Relaxed crystal structures

Th2Se3 (Pnma), relaxed in r2SCAN:
{"group": "Pnma", "cell": {"a": 8.211, "b": 4.062, "c": 16.046}, "sites": [["Th", "4c", 0.7518, 0.25, 0.5417], ["Th", "4c", 0.0615, 0.25, 0.2141], ["Se", "4c", 0.0051, 0.25, 0.4008], ["Se", "4c", 0.1988, 0.25, 0.7729], ["Se", "4c", 0.8874, 0.25, 0.9235]]}

Nd2Se3 (Pnma), no spin, relaxed in r2SCAN:
{"group": "Pnma", "cell": {"a": 7.843, "b": 4.197, "c": 16.364}, "sites": [["Nd", "4c", 0.7666, 0.25, 0.5434], ["Nd", "4c", 0.1406, 0.25, 0.2038], ["Se", "4c", 0.0074, 0.25, 0.3911], ["Se", "4c", 0.1496, 0.25, 0.7814], ["Se", "4c", 0.8763, 0.25, 0.9326]]}

Pa2Se3 (Pnma), relaxed in r2SCAN:
{"group": "Pnma", "cell": {"a": 11.246, "b": 3.921, "c": 11.363}, "sites": [["Pa", "4c", 0.9781, 0.25, 0.3168], ["Pa", "4c", 0.3024, 0.25, 0.5119], ["Se", "4c", 0.0517, 0.25, 0.8766], ["Se", "4c", 0.8776, 0.25, 0.5547], ["Se", "4c", 0.2178, 0.25, 0.2055]]}

Th2Se3 (P-4m2), relaxed in r2SCAN:
{"group": "P-4m2", "cell": {"a": 4.13, "c": 8.044}, "sites": [["Th", "2g", 0, 0.5, 0.2382], ["Se", "2g", 0, 0.5, 0.8571], ["Se", "1c", 0.5, 0.5, 0.5]]}

Th2Se3 (Pmc21), relaxed in r2SCAN:
{"group": "Pmc2_1", "cell": {"a": 4.062, "b": 9.045, "c": 7.489}, "sites": [["Th", "2a", 0, 0.088, 0.029], ["Th", "2b", 0.5, 0.3929, 0.5823], ["Se", "2b", 0.5, 0.0822, 0.741], ["Se", "2a", 0, 0.2204, 0.3858], ["Se", "2a", 0, 0.4073, 0.8884]]}

Th2Se3 (P42/nmc), relaxed in r2SCAN:
{"group": "P4_2/nmc", "origin": 1, "cell": {"a": 4.129, "c": 16.093}, "sites": [["Th", "4d", 0, 0.5, 0.1303], ["Se", "4d", 0, 0.5, 0.3213], ["Se", "2a", 0, 0, 0]]}
